Relaxed point defects in Sc2Zr3N4 (P-3m1)

Each is one defect in a periodic cell, named by the atoms that it adds and removes. Nearby atoms may have rearranged, and its site needn't be the most stable one. Unless it was free, the lattice is the bulk crystal's, which may come from another functional.

Cr in place of one N atom (CrN35Sc18Zr27), relaxed in r2SCAN:
81
Lattice="-9.6848 0 0 4.8424 -8.3873 0 0 0 13.0963" pbc="T T T"
Zr 0 0 0.022
N -3.232 -7.457 1.289
N 0 -7.452 1.252
N 3.232 -7.457 1.289
N -4.842 -4.67 1.271
N -1.611 -4.661 1.252
N 1.611 -4.661 1.252
N -6.466 -1.858 1.271
N -3.219 -1.858 1.271
N 0 -1.86 1.289
Sc -4.842 -6.483 2.64
Sc -1.604 -6.518 2.598
Sc 1.604 -6.518 2.598
Sc -6.46 -3.73 2.601
Sc -3.225 -3.73 2.601
Sc 0 -3.74 2.598
Sc -8.036 -0.952 2.64
Sc -1.649 -0.952 2.64
Sc -4.842 -0.928 2.601
N 0 -5.592 3.861
N -6.46 -5.544 3.864
N -3.224 -5.544 3.864
N -8.031 -2.823 3.864
N -4.842 -2.796 3.883
N -1.654 -2.823 3.864
N -6.413 -0.021 3.864
N -3.272 -0.021 3.864
Zr -4.842 -4.65 5.145
Zr -6.448 -1.869 5.145
Zr -3.236 -1.869 5.145
Zr 0 -7.443 5.185
Zr -1.603 -4.666 5.185
Zr 1.603 -4.666 5.185
Zr -2.95 -7.294 5.269
Zr 2.95 -7.294 5.269
Zr 0 -2.186 5.269
Cr 0 0 5.285
Zr -4.842 -6.537 7.848
Zr -6.467 -3.733 7.833
Zr -3.218 -3.733 7.833
Zr -8.082 -0.925 7.848
Zr -4.842 -0.92 7.833
Zr -1.603 -0.925 7.848
Zr -1.595 -6.512 7.939
Zr 1.595 -6.512 7.939
Zr 0 -3.75 7.939
N -4.842 -2.796 9.15
N -6.453 -5.596 9.183
N -3.232 -5.596 9.183
N 0 -5.592 9.218
N -8.073 -2.791 9.183
N -1.612 -2.791 9.183
N -6.462 -0.001 9.183
N -3.223 -0.001 9.183
N 0 0 9.177
Sc -3.236 -7.46 10.441
Sc 3.236 -7.46 10.441
Sc -4.842 -4.657 10.417
Sc -6.455 -1.865 10.417
Sc -3.23 -1.865 10.417
Sc 0 -1.855 10.441
Sc 0 -7.474 10.456
Sc -1.631 -4.65 10.456
Sc 1.631 -4.65 10.456
N -4.842 -6.526 11.805
N -1.615 -6.524 11.798
N 1.615 -6.524 11.798
N -6.452 -3.725 11.792
N -3.232 -3.725 11.792
N 0 -3.726 11.798
N -8.073 -0.93 11.805
N -4.842 -0.937 11.792
N -1.612 -0.93 11.805
Zr -3.231 -5.595 13.08
Zr 0 -5.592 13.073
Zr 3.231 -5.595 13.08
Zr -4.842 -2.796 13.07
Zr -1.612 -2.792 13.08
Zr 1.612 -2.792 13.08
Zr -6.461 0 13.08
Zr -3.224 0 13.08

Nb in place of one Sc atom (N36NbSc17Zr27, net moment 3.7 μB), relaxed in r2SCAN:
81
Lattice="-9.6848 0 0 4.8424 -8.3873 0 0 0 13.0963" pbc="T T T"
Zr -4.839 -8.382 0.011
Zr -1.616 -8.383 0.002
Zr 1.623 -8.382 0.002
Zr -6.45 -5.591 0.011
Zr -3.228 -5.592 0.01
Zr -4.839 -2.8 0.002
N -3.223 -7.454 1.304
N 0.003 -7.452 1.282
N 3.23 -7.454 1.304
N -4.839 -4.656 1.304
N -1.614 -4.66 1.279
N 1.621 -4.66 1.279
N -6.455 -1.863 1.282
N -3.223 -1.863 1.282
N 0.003 -1.858 1.279
Sc -1.61 -6.527 2.64
Sc 1.616 -6.527 2.64
Sc -6.45 -3.722 2.64
Sc -3.229 -3.722 2.64
Sc 0.003 -3.726 2.643
Sc -8.062 -0.929 2.64
Sc -4.839 -0.93 2.648
Sc -1.617 -0.929 2.64
Nb -4.839 -6.522 2.689
N -4.839 -8.386 3.89
N -1.612 -8.385 3.9
N 1.618 -8.385 3.9
N -6.454 -5.589 3.89
N -3.225 -5.589 3.889
N 0.003 -5.587 3.89
N -4.839 -2.795 3.9
N -1.609 -2.795 3.89
N 1.615 -2.795 3.89
Zr 0.003 -7.459 5.211
Zr -3.235 -7.448 5.196
Zr 3.241 -7.448 5.196
Zr -4.839 -4.669 5.196
Zr -1.622 -4.664 5.194
Zr 1.628 -4.664 5.194
Zr -6.449 -1.86 5.211
Zr -3.229 -1.86 5.211
Zr 0.003 -1.849 5.194
Zr -4.839 -6.522 7.883
Zr -1.612 -6.524 7.89
Zr 1.618 -6.524 7.89
Zr -6.451 -3.726 7.889
Zr -3.227 -3.726 7.89
Zr 0.003 -3.726 7.876
Zr -8.066 -0.928 7.889
Zr -4.839 -0.93 7.895
Zr -1.612 -0.928 7.89
N -1.612 -8.385 9.201
N 1.618 -8.385 9.201
N -6.454 -5.589 9.198
N -3.224 -5.589 9.198
N 0.003 -5.59 9.194
N -8.067 -2.794 9.194
N -4.839 -2.795 9.201
N -1.612 -2.794 9.194
N -9.682 0.001 9.198
Sc -3.225 -7.454 10.455
Sc 0.003 -7.452 10.453
Sc 3.231 -7.454 10.455
Sc -4.839 -4.658 10.455
Sc -1.612 -4.658 10.451
Sc 1.618 -4.658 10.451
Sc -6.455 -1.863 10.453
Sc -3.224 -1.863 10.453
Sc 0.003 -1.861 10.451
N -4.839 -6.522 11.831
N -1.613 -6.52 11.823
N 1.619 -6.52 11.823
N -6.454 -3.729 11.823
N -3.225 -3.728 11.823
N 0.003 -3.726 11.817
N -8.07 -0.929 11.823
N -4.839 -0.93 11.838
N -1.609 -0.929 11.823
Zr 0.003 -5.589 13.093
Zr -8.068 -2.794 13.093
Zr -1.61 -2.794 13.093

Nb in place of one Zr atom (N36NbSc18Zr26, net moment 3.2 μB), relaxed in r2SCAN:
81
Lattice="-9.6848 0 0 4.8424 -8.3873 0 0 0 13.0963" pbc="T T T"
Zr -3.228 -5.591 0.001
Zr 0 -5.592 0.001
Zr 3.228 -5.591 0.001
Zr -4.842 -2.797 -0.001
Zr -1.615 -2.795 0.001
Zr 1.615 -2.795 0.001
Zr -6.457 0.001 -0.001
Zr -3.227 0.001 -0.001
Zr 0 -0.001 0.001
N -3.229 -7.455 1.279
N 0 -7.455 1.278
N 3.229 -7.455 1.279
N -4.842 -4.66 1.279
N -1.615 -4.66 1.278
N 1.615 -4.66 1.278
N -6.457 -1.864 1.278
N -3.228 -1.864 1.278
N 0 -1.863 1.278
Sc -1.617 -6.526 2.649
Sc 1.617 -6.526 2.649
Sc -6.453 -3.728 2.649
Sc -3.232 -3.728 2.649
Sc 0 -3.728 2.638
Sc -8.069 -0.928 2.649
Sc -4.842 -0.932 2.648
Sc -1.615 -0.928 2.649
Sc -4.842 -6.523 2.654
N -4.842 -8.383 3.913
N -6.453 -5.594 3.913
N -3.232 -5.594 3.913
N 0 -5.595 3.899
N -8.067 -2.794 3.899
N -4.842 -2.797 3.909
N -1.617 -2.794 3.899
N -6.457 0 3.909
N -3.228 0 3.909
Zr 0 -7.454 5.211
Zr -3.243 -7.447 5.243
Zr 3.243 -7.447 5.243
Zr -4.842 -4.676 5.243
Zr -1.607 -4.656 5.204
Zr 1.607 -4.656 5.204
Zr -6.458 -1.865 5.211
Zr -3.227 -1.865 5.211
Zr 0 -1.872 5.204
Nb -4.842 -6.523 7.874
Zr -1.634 -6.522 7.883
Zr 1.634 -6.522 7.883
Zr -6.448 -3.746 7.883
Zr -3.237 -3.746 7.883
Zr 0 -3.728 7.884
Zr -8.082 -0.915 7.883
Zr -4.842 -0.932 7.882
Zr -1.603 -0.915 7.883
N -4.842 -8.37 9.182
N -1.616 -8.386 9.194
N 1.616 -8.386 9.194
N -6.441 -5.6 9.182
N -3.243 -5.6 9.182
N 0 -5.594 9.195
N -8.068 -2.794 9.195
N -4.842 -2.798 9.194
N -1.616 -2.794 9.195
Sc 0 -7.454 10.448
Sc -3.238 -7.45 10.438
Sc 3.238 -7.45 10.438
Sc -4.842 -4.671 10.438
Sc -1.617 -4.661 10.444
Sc 1.617 -4.661 10.444
Sc -6.458 -1.865 10.448
Sc -3.227 -1.865 10.448
Sc 0 -1.86 10.444
N -4.842 -6.523 11.814
N -1.615 -6.523 11.817
N 1.615 -6.523 11.817
N -6.456 -3.728 11.817
N -3.228 -3.728 11.817
N 0 -3.728 11.813
N -8.071 -0.931 11.817
N -4.842 -0.932 11.815
N -1.614 -0.931 11.817

Nb in place of one N atom (N35NbSc18Zr27), relaxed in r2SCAN:
81
Lattice="-9.6848 0 0 4.8424 -8.3873 0 0 0 13.0963" pbc="T T T"
Zr 0 0 0.024
N 0 -7.455 1.242
N -1.614 -4.66 1.242
N 1.614 -4.66 1.242
N -3.23 -7.456 1.278
N 3.23 -7.456 1.278
N -4.842 -4.669 1.262
N -6.464 -1.859 1.262
N -3.22 -1.859 1.262
N 0 -1.862 1.278
Sc -4.842 -6.482 2.638
Sc -1.596 -6.513 2.587
Sc 1.596 -6.513 2.587
Sc -6.459 -3.729 2.599
Sc -3.226 -3.729 2.599
Sc 0 -3.748 2.587
Sc -8.035 -0.953 2.638
Sc -1.65 -0.953 2.638
Sc -4.842 -0.929 2.599
N 0 -5.592 3.839
N -6.463 -5.528 3.841
N -3.222 -5.528 3.841
N -8.019 -2.833 3.841
N -1.666 -2.833 3.841
N -6.399 -0.026 3.841
N -3.286 -0.026 3.841
N -4.842 -2.796 3.885
Zr -4.842 -4.663 5.145
Zr -6.46 -1.862 5.145
Zr -3.225 -1.862 5.145
Zr 0 -7.425 5.182
Zr -2.85 -7.237 5.248
Zr 2.85 -7.237 5.248
Zr -1.588 -4.675 5.182
Zr 1.588 -4.675 5.182
Zr 0 -2.301 5.248
Nb 0 0 5.358
Zr -6.467 -3.734 7.835
Zr -3.218 -3.734 7.835
Zr -4.842 -0.92 7.835
Zr -4.842 -6.525 7.883
Zr -8.072 -0.931 7.883
Zr -1.613 -0.931 7.883
Zr -1.588 -6.508 7.953
Zr 1.588 -6.508 7.953
Zr 0 -3.758 7.953
N -1.613 -8.386 9.191
N 1.613 -8.386 9.191
N -3.227 -5.591 9.191
N 0 -5.592 9.229
N 3.227 -5.591 9.191
N -4.842 -2.796 9.152
N -1.614 -2.797 9.191
N 1.614 -2.797 9.191
N 0 0 9.204
Sc -3.237 -7.46 10.449
Sc 3.237 -7.46 10.449
Sc -4.842 -4.654 10.42
Sc -6.451 -1.867 10.42
Sc -3.233 -1.867 10.42
Sc 0 -1.854 10.449
Sc 0 -7.476 10.46
Sc -1.632 -4.649 10.46
Sc 1.632 -4.649 10.46
N -4.842 -6.526 11.81
N -1.615 -6.524 11.799
N 1.615 -6.524 11.799
N -6.451 -3.724 11.794
N -3.234 -3.724 11.794
N 0 -3.727 11.799
N -8.073 -0.931 11.81
N -4.842 -0.938 11.794
N -1.612 -0.931 11.81
Zr -3.23 -5.596 13.077
Zr 0 -5.592 13.069
Zr 3.23 -5.596 13.077
Zr -4.842 -2.796 13.065
Zr -1.611 -2.792 13.077
Zr 1.611 -2.792 13.077
Zr -6.462 0.001 13.077
Zr -3.223 0.001 13.077

Ta in place of one Sc atom (N36Sc17TaZr27, net moment 3.5 μB), relaxed in r2SCAN:
81
Lattice="-9.6848 0 0 4.8424 -8.3873 0 0 0 13.0963" pbc="T T T"
Zr -1.613 -8.385 0.005
Zr 1.619 -8.385 0.005
Zr -6.456 -5.589 0
Zr -3.223 -5.589 0
Zr -4.839 -2.796 0.005
Zr -9.682 -0.001 0
N 0.003 -7.452 1.285
N -3.254 -7.437 1.323
N 3.26 -7.437 1.323
N -4.839 -4.691 1.323
N -1.615 -4.66 1.279
N 1.621 -4.66 1.279
N -6.455 -1.863 1.285
N -3.223 -1.863 1.285
N 0.003 -1.857 1.279
Sc -1.605 -6.529 2.641
Sc 1.611 -6.529 2.641
Sc -6.45 -3.717 2.641
Sc -3.228 -3.717 2.641
Sc 0.003 -3.726 2.641
Sc -8.059 -0.932 2.641
Sc -4.839 -0.93 2.648
Sc -1.62 -0.932 2.641
Ta -4.839 -6.522 2.704
N -1.612 -8.385 3.899
N 1.618 -8.385 3.899
N -4.839 -8.34 3.856
N -6.414 -5.612 3.855
N -3.264 -5.612 3.855
N 0.003 -5.589 3.889
N -8.068 -2.795 3.889
N -4.839 -2.795 3.899
N -1.61 -2.794 3.889
Zr -3.223 -7.455 5.221
Zr 0.003 -7.454 5.208
Zr 3.23 -7.455 5.221
Zr -4.839 -4.656 5.221
Zr -1.622 -4.664 5.194
Zr 1.628 -4.664 5.194
Zr -6.453 -1.862 5.208
Zr -3.226 -1.862 5.208
Zr 0.003 -1.85 5.194
Zr -4.839 -6.522 7.883
Zr -1.613 -6.523 7.888
Zr 1.619 -6.523 7.888
Zr -6.451 -3.727 7.888
Zr -3.227 -3.727 7.888
Zr 0.003 -3.726 7.872
Zr -8.067 -0.928 7.888
Zr -4.839 -0.93 7.89
Zr -1.611 -0.928 7.888
N -1.611 -8.386 9.199
N 1.617 -8.386 9.199
N -6.455 -5.589 9.199
N -3.224 -5.589 9.199
N 0.003 -5.59 9.194
N -8.067 -2.794 9.194
N -4.839 -2.794 9.199
N -1.612 -2.794 9.194
N -9.682 0 9.199
Sc -3.225 -7.454 10.455
Sc 0.003 -7.453 10.457
Sc 3.231 -7.454 10.455
Sc -4.839 -4.658 10.455
Sc -1.611 -4.658 10.451
Sc 1.617 -4.658 10.451
Sc -6.454 -1.862 10.457
Sc -3.225 -1.862 10.457
Sc 0.003 -1.863 10.451
N -4.839 -6.522 11.828
N -1.613 -6.521 11.822
N 1.619 -6.521 11.822
N -6.453 -3.728 11.822
N -3.226 -3.728 11.822
N 0.003 -3.726 11.817
N -8.069 -0.928 11.822
N -4.839 -0.93 11.836
N -1.61 -0.929 11.822
Zr 0.003 -5.588 13.094
Zr -8.069 -2.795 13.094
Zr -1.61 -2.795 13.094

Ta in place of one Zr atom (N36Sc18TaZr26, net moment 3 μB), relaxed in r2SCAN:
81
Lattice="-9.6848 0 0 4.8424 -8.3873 0 0 0 13.0963" pbc="T T T"
Zr -3.228 -5.591 0.003
Zr 3.228 -5.591 0.003
Zr -4.842 -2.796 0
Zr -6.457 0 0
Zr -3.228 0 0
Zr 0 0 0.003
N -3.229 -7.455 1.281
N 0 -7.455 1.278
N 3.229 -7.455 1.281
N -4.842 -4.66 1.281
N -1.615 -4.66 1.278
N 1.615 -4.66 1.278
N -6.457 -1.864 1.278
N -3.228 -1.864 1.278
N 0 -1.863 1.278
Sc 0 -3.728 2.634
Sc -4.842 -0.932 2.648
Sc -4.842 -6.523 2.662
Sc -1.618 -6.528 2.651
Sc 1.618 -6.528 2.651
Sc -6.451 -3.729 2.651
Sc -3.234 -3.729 2.651
Sc -8.069 -0.926 2.651
Sc -1.616 -0.926 2.651
N -4.842 -8.384 3.916
N -6.453 -5.593 3.916
N -3.231 -5.593 3.916
N 0 -5.597 3.898
N -8.066 -2.793 3.898
N -4.842 -2.796 3.911
N -1.619 -2.793 3.898
N -6.457 0 3.911
N -3.228 0 3.911
Zr 0 -7.456 5.211
Zr -1.605 -4.654 5.2
Zr 1.605 -4.654 5.2
Zr -6.456 -1.864 5.211
Zr -3.229 -1.864 5.211
Zr 0 -1.874 5.2
Zr -3.248 -7.444 5.26
Zr 3.248 -7.444 5.26
Zr -4.842 -4.682 5.26
Ta -4.842 -6.523 7.896
Zr -1.635 -6.523 7.877
Zr 1.635 -6.523 7.877
Zr -6.447 -3.746 7.877
Zr -3.238 -3.746 7.877
Zr 0 -3.728 7.885
Zr -8.081 -0.914 7.877
Zr -4.842 -0.932 7.877
Zr -1.604 -0.914 7.877
N -1.616 -8.386 9.193
N 1.616 -8.386 9.193
N -4.842 -8.343 9.17
N -6.418 -5.614 9.17
N -3.267 -5.614 9.17
N 0 -5.595 9.194
N -8.067 -2.794 9.194
N -4.842 -2.798 9.193
N -1.617 -2.794 9.194
Sc -3.233 -7.453 10.445
Sc 0 -7.453 10.444
Sc 3.233 -7.453 10.445
Sc -4.842 -4.665 10.445
Sc -1.618 -4.662 10.441
Sc 1.618 -4.662 10.441
Sc -6.458 -1.865 10.444
Sc -3.227 -1.865 10.444
Sc 0 -1.859 10.441
N -4.842 -6.523 11.817
N -1.616 -6.523 11.815
N 1.616 -6.523 11.815
N -6.456 -3.73 11.815
N -3.229 -3.73 11.815
N 0 -3.728 11.809
N -8.072 -0.93 11.815
N -4.842 -0.932 11.816
N -1.613 -0.93 11.815
Zr 0 -5.592 13.095
Zr -1.615 -2.795 13.095
Zr 1.615 -2.795 13.095

Ta in place of one N atom (N35Sc18TaZr27), relaxed in r2SCAN:
81
Lattice="-9.6848 0 0 4.8424 -8.3873 0 0 0 13.0963" pbc="T T T"
Zr 0 0 0.025
N 0 -7.455 1.24
N -1.614 -4.66 1.24
N 1.614 -4.66 1.24
N -3.231 -7.457 1.279
N 3.231 -7.457 1.279
N -4.842 -4.669 1.262
N -6.465 -1.859 1.262
N -3.22 -1.859 1.262
N 0 -1.861 1.279
Sc -4.842 -6.484 2.642
Sc -1.595 -6.512 2.581
Sc 1.595 -6.512 2.581
Sc 0 -3.75 2.581
Sc -6.458 -3.728 2.598
Sc -3.227 -3.728 2.598
Sc -8.036 -0.952 2.642
Sc -1.648 -0.952 2.642
Sc -4.842 -0.93 2.598
N 0 -5.592 3.832
N -6.463 -5.526 3.838
N -3.222 -5.526 3.838
N -8.017 -2.834 3.838
N -1.668 -2.834 3.838
N -6.397 -0.027 3.838
N -3.288 -0.027 3.838
N -4.842 -2.796 3.888
Zr -4.842 -4.668 5.142
Zr -6.464 -1.859 5.142
Zr -3.221 -1.859 5.142
Zr 0 -7.42 5.177
Zr -2.825 -7.223 5.24
Zr 2.825 -7.223 5.24
Zr -1.583 -4.677 5.177
Zr 1.583 -4.677 5.177
Zr 0 -2.329 5.24
Ta 0 0 5.419
Zr -6.468 -3.734 7.832
Zr -3.217 -3.734 7.832
Zr -4.842 -0.919 7.832
Zr -4.842 -6.528 7.882
Zr -8.075 -0.93 7.882
Zr -1.61 -0.93 7.882
Zr -1.587 -6.508 7.964
Zr 1.587 -6.508 7.964
Zr 0 -3.759 7.964
N -4.842 -2.796 9.148
N -3.227 -5.591 9.191
N 0 -5.592 9.231
N 3.227 -5.591 9.191
N -1.614 -2.797 9.191
N 1.614 -2.797 9.191
N -6.455 0.001 9.191
N -3.23 0.001 9.191
N 0 0 9.21
Sc -3.238 -7.461 10.45
Sc 3.238 -7.461 10.45
Sc -4.842 -4.653 10.418
Sc -6.451 -1.867 10.418
Sc -3.234 -1.867 10.418
Sc 0 -1.852 10.45
Sc 0 -7.478 10.462
Sc -1.634 -4.648 10.462
Sc 1.634 -4.648 10.462
N -4.842 -6.526 11.811
N -1.614 -6.523 11.8
N 1.614 -6.523 11.8
N -6.451 -3.724 11.794
N -3.234 -3.724 11.794
N 0 -3.728 11.8
N -8.072 -0.931 11.811
N -4.842 -0.939 11.794
N -1.612 -0.931 11.811
Zr -3.231 -5.596 13.077
Zr 0 -5.592 13.066
Zr 3.231 -5.596 13.077
Zr -4.842 -2.796 13.064
Zr -1.611 -2.791 13.077
Zr 1.611 -2.791 13.077
Zr -6.462 0 13.077
Zr -3.223 0 13.077
